Relaxed structures: amorphous In39Zn36Sn25 oxide

A learned potential made each cell by melting and quenching, and DFT then relaxed it at 0 K.

A cell of the glass, with its volume free (In16O59Sn10Zn15), relaxed in r2SCAN+rVV10:
100
Lattice="10.8715 0 0 0 10.8715 0 0 0 10.8715" pbc="T T T"
O 5.215 3.31 0.059
Sn 2.009 5.595 0.08
Sn 9.443 6.025 0.152
O 3.744 0.759 0.277
Sn 6.489 4.814 0.278
Zn 0.329 8.836 0.323
Zn 3.451 2.666 0.521
O 1.845 7.595 0.621
O 4.484 8.665 0.589
O 7.524 6.547 0.742
In 8.295 10.594 0.727
In 10.179 2.675 0.771
Sn 5.13 10.488 1.178
O 9.08 4.375 1.257
O 3.642 5.89 1.315
O 0.998 4.57 1.524
O 10.187 7.273 1.451
O 8.566 1.544 1.62
O 10.566 10.073 1.717
O 6.938 9.442 1.798
O 0.743 1.812 1.987
Sn 3.26 7.871 2.077
O 6.445 4.626 2.277
O 3.032 9.884 2.434
O 3.531 3.009 2.461
In 7.05 7.467 2.562
Sn 1.341 0.039 2.71
O 5.576 0.803 2.694
In 4.485 4.768 2.843
In 0.349 5.972 2.947
Zn 1.68 3.12 3.038
Zn 8.176 4.224 3.096
O 4.916 7.301 3.145
Zn 7.327 1.444 3.186
O 1.781 7.384 3.381
Zn 9.629 9.7 3.429
Zn 4.164 1.562 3.757
O 8.532 8.246 3.982
O 9.626 5.12 4.07
O 2.259 1.213 4.152
O 1.367 4.502 4.333
O 0.454 10.015 4.333
O 8.265 0.077 4.404
O 7.733 2.9 4.5
O 6.936 6.339 4.5
O 4.555 4.918 4.928
Zn 1.371 8.231 5.104
Sn 5.101 6.913 5.178
O 5.116 2.049 5.334
Zn 10.69 3.909 5.363
In 8.899 6.547 5.415
In 7.277 9.394 5.365
Zn 2.598 5.297 5.537
O 10.518 2.027 5.632
O 5.329 8.92 5.563
O 3.138 7.187 5.742
In 1.12 0.572 5.873
In 6.299 3.702 5.91
In 8.643 1.329 6.041
O 0.089 6.944 5.959
O 1.989 9.586 6.495
Zn 4.02 2.055 6.843
O 8.137 7.903 6.819
Zn 3.74 8.796 6.783
O 7.699 5.136 6.916
O 5.285 6.645 7.203
O 7.591 10.502 7.231
O 10.482 4.332 7.328
O 2.198 4.732 7.346
O 2.236 1.602 7.395
O 7.671 2.472 7.461
O 10.358 10.664 7.468
O 5.07 3.601 7.708
In 0.628 6.236 7.902
Zn 0.978 9.254 8.051
Sn 6.988 6.68 8.247
Sn 8.983 9.241 8.215
O 4.828 0.96 8.33
Sn 8.777 3.942 8.341
In 4.016 5.237 8.443
In 1.243 3.194 8.559
O 4.087 9.331 8.583
O 10.513 7.987 8.69
In 5.995 10.094 8.683
O 8.662 5.897 9.162
O 2.592 6.639 9.156
O 7.285 8.487 9.174
In 2.926 0.38 9.262
Zn 10.619 0.735 9.264
In 6.034 2.328 9.284
O 10.019 2.708 9.465
O 5.704 5.879 9.629
O 1.609 9.671 9.807
O 1.327 1.584 9.933
O 7.557 3.609 9.919
O 0.228 5.447 9.927
O 2.747 3.967 9.98
Zn 3.162 8.326 9.986
O 9.453 10.212 9.967
O 6.478 0.265 10.486

A cell of the glass, with its volume free (In16O58Sn10Zn14), relaxed in r2SCAN+rVV10:
98
Lattice="10.7945 0 0 0 10.7945 0 0 0 10.7945" pbc="T T T"
O 0.445 2.371 0.142
Zn 5.135 10.584 0.215
Sn 2.313 6.749 0.546
In 9.172 5.871 0.647
O 0.186 6.855 0.687
O 7.173 6.427 0.884
O 9.144 0.824 0.986
O 4.253 6.258 0.999
In 1.654 0.856 1.227
O 7.383 3.09 1.311
In 3.014 3.816 1.273
O 8.89 8.513 1.348
Sn 0.047 8.749 1.377
O 2.086 8.582 1.477
In 9.576 2.763 1.554
In 7.762 10.292 1.768
O 5.846 0.637 1.922
O 9.814 4.714 2.237
O 1.985 2.478 2.423
O 2.309 5.573 2.388
O 6.306 8.878 2.578
O 0.436 10.521 2.609
O 3.184 10.745 2.672
Sn 6.175 2.529 2.816
Zn 7.009 7.081 2.841
O 4.489 3.616 2.855
Zn 4.139 5.802 2.935
Zn 0.538 5.764 2.973
O 0.348 7.789 3.294
Sn 4.938 10.072 3.39
O 10.062 2.35 3.566
Sn 1.841 9.379 3.73
O 8.191 10.76 3.825
O 5.571 6.202 4.042
O 3.545 8.379 3.97
In 3.145 2.009 4.073
O 7.408 3.5 4.079
Sn 10.054 0.51 4.224
O 5.205 1.375 4.323
Zn 9.433 4.09 4.267
O 8.228 6.301 4.257
O 0.034 5.359 4.83
O 0.206 9.663 4.974
O 2.507 0.187 5.137
In 9.96 7.349 5.063
Sn 6.896 5.06 5.284
O 5.436 9.586 5.309
O 2.021 2.939 5.505
Zn 7.349 10.098 5.507
In 4.59 7.414 5.558
Zn 1.498 4.709 5.923
O 8.651 8.741 6.079
O 10.17 0.996 6.175
Zn 5.773 2 6.198
O 5.506 3.881 6.194
O 3.167 5.855 6.217
O 8.48 4.163 6.492
O 6.299 6.513 6.619
In 3.762 10.277 6.633
O 7.272 0.881 6.74
O 0.354 7.716 6.784
In 1.399 1.65 6.956
Zn 8.873 2.21 7.129
In 10.49 9.659 7.073
O 3.588 8.35 7.221
O 4.266 1.321 7.352
Zn 4.708 5.101 7.392
Zn 7.574 7.835 7.401
In 1.976 6.834 7.707
O 0.764 5.077 7.793
O 1.643 10.512 7.846
O 6.278 9.22 7.933
O 10.652 2.333 8.27
In 8.497 5.029 8.368
O 2.411 2.916 8.497
Sn 7.244 0.019 8.672
O 9.212 10.099 8.652
Zn 4.909 8.073 8.773
O 4.472 6.2 8.902
O 8.278 6.99 9.022
O 8.244 1.772 9.085
Sn 4.018 2.084 9.243
O 6.748 4.297 9.205
Sn 0.752 3.821 9.363
O 5.763 1.176 9.641
O 1.933 7.648 9.58
In 2.353 9.683 9.681
In 10.036 0.876 9.834
O 9.659 4.439 10.001
O 4.253 9.124 10.211
Zn 6.986 2.679 10.267
O 3.135 0.794 10.519
In 5.588 5.41 10.486
Zn 7.67 8.082 10.497
O 7.06 9.874 10.543
O 1.96 4.859 10.589
O 4.544 3.435 10.659
O 0.577 10.199 10.725

A cell of the glass, with its volume free (In16O59Sn10Zn15), relaxed in r2SCAN+rVV10:
100
Lattice="10.7522 0 0 0 10.7522 0 0 0 10.7522" pbc="T T T"
O 9.931 7.247 0.057
Sn 3.011 6.101 0.203
O 7.992 10.054 0.153
O 5.626 0.853 0.32
In 0.897 8.406 0.309
In 0.899 3.821 0.403
In 9.592 0.657 0.505
O 3.022 8.111 0.673
O 9.588 4.256 0.844
Sn 6.123 2.763 0.97
Zn 3.118 1.604 1.25
O 5.502 8.614 1.41
O 2.205 10.677 1.381
Zn 9.6 6.113 1.547
O 1.549 5.769 1.652
O 4.35 5.778 1.743
Sn 6.248 6.522 1.793
O 8.07 7.368 1.844
In 6.62 10.399 1.817
O 6.88 4.512 1.866
O 4.478 2.691 2.132
O 1.739 2.94 2.174
In 3.616 9.423 2.227
Zn 8.521 3.563 2.305
O 0.467 8.452 2.339
O 7.398 1.765 2.364
O 10.1 0.855 2.53
Zn 0.783 10.281 2.791
In 3.313 4.296 2.948
O 4.982 10.621 3.21
Sn 1.244 6.921 3.443
O 7.949 9.955 3.377
O 9.95 6.188 3.548
O 3.054 8.114 3.703
In 0.654 2.195 3.802
O 6.449 7.05 3.844
In 8.497 7.978 3.831
O 9.401 2.998 3.905
Sn 8.393 1.056 4.039
O 1.752 0.407 4.258
O 1.978 5.235 4.33
In 4.848 1.367 4.577
O 3.717 3.151 4.755
Zn 9.53 4.678 4.861
O 4.502 5.789 5.02
In 4.753 7.896 4.992
O 0.672 8.22 4.968
O 6.83 1.727 5.205
Zn 6.352 5.6 5.227
Zn 2.173 9.527 5.199
O 9.729 0.487 5.385
O 0.732 2.871 5.805
O 7.711 4.519 5.782
O 8.727 8.146 5.887
O 5.932 9.297 5.959
Sn 3.325 4.615 6.099
O 3.792 0.627 6.182
Zn 2.151 1.53 6.319
Zn 0.422 6.869 6.251
O 3.326 8.56 6.41
O 10.13 5.345 6.553
Zn 10.173 1.777 6.789
In 10.077 9.658 6.825
In 6.952 2.942 6.971
O 2.077 5.833 7.061
O 6.352 6.699 7.188
Zn 8.402 5.878 7.27
Sn 7.251 8.598 7.298
Zn 4.488 10.035 7.314
O 0.818 0.43 7.425
O 2.618 3.169 7.519
Zn 0.814 4.235 7.471
O 4.956 4.356 7.548
O 0.401 8.14 7.774
O 8.288 10.278 7.831
O 8.788 2.379 7.881
In 2.497 7.689 8.081
O 5.682 1.815 8.228
O 8.47 7.477 8.547
O 7.664 4.614 8.676
O 5.912 9.452 8.712
Sn 5.934 5.642 8.937
Sn 4.062 2.991 8.958
Zn 10.363 6.686 9.013
O 3.162 9.56 8.976
O 10.665 4.656 9.155
In 1.664 0.317 9.338
In 6.98 0.497 9.31
O 4.187 6.699 9.288
Sn 9.107 3.455 9.581
O 1.552 6.848 9.747
O 3.062 1.636 10.01
O 10.687 2.137 10.209
O 5.404 3.943 10.182
In 4.734 8.639 10.173
O 0.106 10.091 10.237
O 2.756 4.238 10.287
O 7.882 2.177 10.544
O 6.497 6.827 10.496
Zn 8.212 8.093 10.489

A cell of the glass, with its volume free (In16O61Sn11Zn15), relaxed in r2SCAN+rVV10:
103
Lattice="10.9296 0 0 0 10.9296 0 0 0 10.9296" pbc="T T T"
O 7.296 6.703 0.076
Sn 10.848 3.461 0.271
O 10.866 5.64 0.443
O 2.657 10.557 0.364
O 6.771 3.434 0.524
O 3.691 2.278 0.577
O 0.422 1.545 0.67
Zn 6.788 8.507 0.835
O 9.748 9.628 0.802
In 0.916 9.511 0.952
O 4.888 8.115 1.069
O 6.036 0.515 1.183
In 7.866 5.131 1.17
O 2.033 7.833 1.561
In 4.075 0.359 1.741
O 9.412 3.762 1.684
O 1.375 3.758 1.844
O 3.561 5.697 1.799
In 1.394 5.88 1.988
Zn 3.384 3.552 2.083
In 6.917 2.085 2.349
O 7.581 9.165 2.486
In 0.983 1.667 2.691
Sn 3.806 7.801 2.72
Sn 9.381 10.167 2.722
O 0.476 10.58 2.721
O 8.743 1.176 2.802
O 5.292 3.339 3.02
O 8.454 5.855 2.989
O 3.039 1.495 3.181
O 4.287 9.725 3.336
O 10.137 8.271 3.388
Sn 9.78 4.427 3.618
Zn 8.287 7.591 3.705
Zn 6.287 10.009 3.768
Zn 4.902 5.023 3.882
O 0.476 5.593 3.878
O 5.247 6.879 3.86
O 5.953 0.963 3.985
O 10.78 2.679 4.121
O 8.08 3.404 4.157
O 2.503 7.888 4.281
O 3.276 3.965 4.395
Sn 4.424 2.157 4.616
Sn 0.562 8.27 4.845
O 9.223 10.592 4.785
Sn 9.226 1.63 4.938
O 7.144 8.658 4.952
In 3.269 9.78 5.341
O 1.187 10.13 5.29
In 1.81 4.871 5.538
O 8.1 6.242 5.701
O 5.809 5.128 5.802
Sn 6.126 7.165 5.759
O 3.716 0.797 5.995
Sn 7.707 4.197 6.045
O 9.803 4.366 6.083
O 1.14 6.775 6.221
Zn 8.433 9.518 6.217
O 10.058 8.442 6.33
O 7.953 2.193 6.415
O 5.357 2.766 6.369
O 4.553 8.381 6.366
O 10.388 1.439 6.73
O 1.706 3.336 6.925
In 9.877 6.447 6.903
O 3.456 5.425 7.096
O 6.994 10.474 7.097
In 0.472 10.553 7.262
Zn 5.772 1.116 7.357
Zn 2.889 1.831 7.47
O 2.185 9.256 7.502
In 2.947 7.359 7.562
Sn 5.092 4.379 7.669
O 6.572 7.282 7.731
In 10.746 3.211 7.85
Zn 8.437 0.888 7.883
O 7.167 4.468 8.069
O 0.183 5.341 8.222
In 5.858 9.136 8.281
O 9.626 10.392 8.322
O 1.798 0.727 8.662
O 3.977 3.034 8.688
Zn 2.366 4.454 8.653
O 4.825 0.002 8.845
O 6.992 1.598 9.003
O 9.311 7.116 8.995
Zn 7.373 6.277 9.135
O 4.142 8.187 9.21
In 2.999 10 9.295
O 9.539 3.324 9.627
O 2.322 6.26 9.563
Zn 7.663 3.222 9.664
O 1.257 3.317 9.709
O 5.139 5.171 9.66
Sn 0.314 6.642 9.713
In 9.211 9.101 9.817
O 0.571 8.61 9.932
O 7.124 9.429 10.048
Zn 6.285 0.344 10.254
Zn 2.084 1.653 10.453
Zn 4.916 3.351 10.518
In 4.107 6.667 10.708

A cell of the glass, with its volume free (In16O59Sn10Zn15), relaxed in r2SCAN+rVV10:
100
Lattice="10.7801 0 0 0 10.7801 0 0 0 10.7801" pbc="T T T"
O 7.692 7.613 0.251
O 2.718 10.512 0.283
O 9.204 2.246 0.44
O 2.738 7.87 0.353
In 7.354 1.26 0.53
O 7.254 4.703 0.459
Zn 3.335 4.954 0.478
Sn 1.173 9.211 0.537
In 6.399 9.255 0.665
Sn 3.564 1.512 0.761
O 1.654 2.518 0.869
O 9.982 5.676 0.928
O 10.377 10.383 0.879
O 5.271 0.326 0.972
O 4.243 3.365 1.343
Zn 9.087 3.954 1.271
O 5.124 5.937 1.395
In 10.743 1.485 1.613
Zn 8.275 6.446 1.72
O 7.737 10.502 2.046
O 6.841 2.416 2.135
Sn 6.028 4.194 2.139
O 2.371 5.586 2.199
In 3.724 7.333 2.24
In 0.452 6.359 2.415
O 0.476 8.386 2.368
O 5.472 8.549 2.386
Zn 1.796 3.632 2.581
O 10.552 3.372 2.701
O 3.119 1.085 2.763
In 9.442 9.484 2.861
O 7.984 4.827 2.977
In 4.63 10.349 3.055
O 8.305 7.722 3.158
O 0.133 0.354 3.537
Zn 7.267 1.018 3.481
O 2.932 9.138 3.494
Zn 4.111 2.252 4.041
O 5.269 3.937 4.043
O 4.727 6.672 4.247
O 5.548 0.952 4.319
Sn 9.378 3.993 4.273
O 10.528 5.675 4.262
In 6.588 7.882 4.259
O 2.556 3.569 4.358
O 8.24 2.322 4.563
Sn 1.788 10.57 4.586
O 8.446 10.131 4.71
Sn 3.834 4.987 4.971
O 5.223 9.278 5.122
O 2.345 6.369 5.26
In 9.604 0.921 5.433
O 3.031 1.097 5.531
O 10.727 2.805 5.47
In 3.638 8.046 5.56
O 1.965 9.062 5.932
Sn 0.477 6.412 6.001
O 10.184 8.068 5.954
Zn 1.923 2.734 6.083
Zn 7.302 2.916 6.224
O 8.676 4.451 6.227
O 0.502 0.156 6.272
In 5.13 0.329 6.339
O 7.066 7.455 6.318
Zn 8.361 9.023 6.369
O 5.666 2.306 6.848
O 3.701 4.386 6.889
O 0.767 4.777 7.071
Zn 7.841 5.94 7.247
O 8.777 1.817 7.302
O 6.794 10.092 7.266
Sn 10.205 3.282 7.415
Sn 0.528 9.18 7.359
O 4.011 7.577 7.625
Zn 5.869 8.407 7.681
O 1.095 7.178 7.892
O 1.195 2.321 8.015
O 9.446 9.644 8.022
O 4.014 10.544 8.016
In 2.832 5.842 8.186
Zn 7.578 0.664 8.395
Zn 2.428 0.802 8.382
In 5.062 3.35 8.54
O 6.708 4.895 8.454
O 8.88 6.866 8.641
O 1.526 9.815 8.978
O 9.74 4.101 9.153
In 3.536 9.024 9.378
O 6.734 2.16 9.492
O 3.48 2.211 9.572
Zn 7.91 3.721 9.578
O 4.323 5.13 9.571
In 10.615 6.003 9.594
Zn 1.642 3.165 9.736
O 5.492 8.235 9.735
Sn 8.879 8.623 9.657
O 1.717 5.092 9.891
O 7.715 10.24 10.04
In 6.104 6.176 10.148
O 10.64 8.014 10.354

A cell of the glass, with its volume free (In16O59Sn10Zn15), relaxed in r2SCAN+rVV10:
100
Lattice="10.9442 0 0 0 10.9442 0 0 0 10.9442" pbc="T T T"
In 8.415 4.169 0.138
In 8.555 9.091 0.203
O 9.653 10.897 0.45
O 4.041 1.813 0.578
O 4.21 6.064 0.635
Sn 0.674 4.126 0.683
O 0.85 2.112 0.98
O 6.762 8.218 1.09
In 5.962 2.014 1.373
O 1.915 10.771 1.382
O 9.436 7.773 1.536
O 7.138 4.925 1.65
Zn 5.308 9.575 1.705
O 9.755 3.871 1.789
Zn 2.762 6.716 1.853
O 6.504 0.063 1.974
O 1.349 5.105 2.239
Zn 10.364 2.024 2.321
In 2.668 1.509 2.395
Zn 10.766 6.746 2.491
O 7.724 2.312 2.596
Zn 5.494 5.469 2.582
O 3.993 8.597 2.607
Zn 2.132 9.374 2.625
O 1.387 7.695 2.741
In 7.882 7.715 2.925
O 4.605 2.175 3.046
O 9.798 0.507 3.243
Sn 8.232 4.199 3.265
O 3.809 5.973 3.429
Sn 7.813 0.414 3.466
O 9.154 6.06 3.614
O 0.971 2.247 3.73
O 6.248 6.895 3.831
O 2.406 10.847 3.947
O 7.963 9.469 4.048
Zn 2.308 4.98 4.085
O 6.368 4.253 4.18
Sn 4.434 7.7 4.369
In 0.454 0.375 4.661
Sn 5.147 2.741 4.888
O 9.283 3.699 4.907
O 7.073 1.418 5.127
Zn 0.438 3.453 5.1
O 3.363 3.691 5.113
O 5.216 9.353 5.244
O 0.865 5.298 5.35
O 2.734 8.19 5.513
In 9.947 6.136 5.617
O 10.18 8.19 5.749
Zn 6.299 5.462 5.764
In 3.448 10.372 5.773
Zn 8.803 9.52 5.86
O 9.776 0.285 5.973
O 4.512 1.211 6.031
In 8.913 2.128 6.23
O 4.857 6.707 6.245
Zn 0.954 8.732 6.204
O 7.976 6.227 6.484
O 1.483 10.665 6.495
O 5.612 3.748 6.729
O 10.841 2.784 6.901
In 6.194 0.492 6.986
Zn 3.511 3.855 7.014
Zn 2.999 6.921 7.071
In 5.813 8.373 7.145
O 7.362 9.753 7.097
Zn 0.969 1.107 7.735
O 7.748 1.826 7.912
O 2.403 5.269 7.944
O 4.454 9.839 7.885
O 2.339 2.58 7.977
O 10.374 6.001 7.99
O 1.584 8.111 7.966
In 0.623 4.11 8.326
Sn 8.352 6.476 8.417
In 6.354 3.269 8.687
O 6.645 7.427 8.847
O 5.197 1.401 8.877
O 3.859 7.252 9.117
O 10.664 1.071 9.223
O 7.656 4.845 9.278
In 2.917 9.309 9.318
O 4.534 3.984 9.389
Sn 0.337 7.452 9.368
O 2.312 0.423 9.554
O 9.332 7.827 9.567
In 8.651 0.979 9.719
Sn 3.42 2.157 9.65
Zn 5.553 10.633 9.709
Sn 3.216 5.472 9.861
O 7.393 10.321 9.918
O 10.327 4.1 10.097
O 0.975 9.12 10.32
O 2.189 3.762 10.352
O 1.319 6.174 10.543
O 7.295 2.448 10.636
In 5.455 7.506 10.57
Sn 0.655 0.182 10.834
O 4.518 9.43 10.772
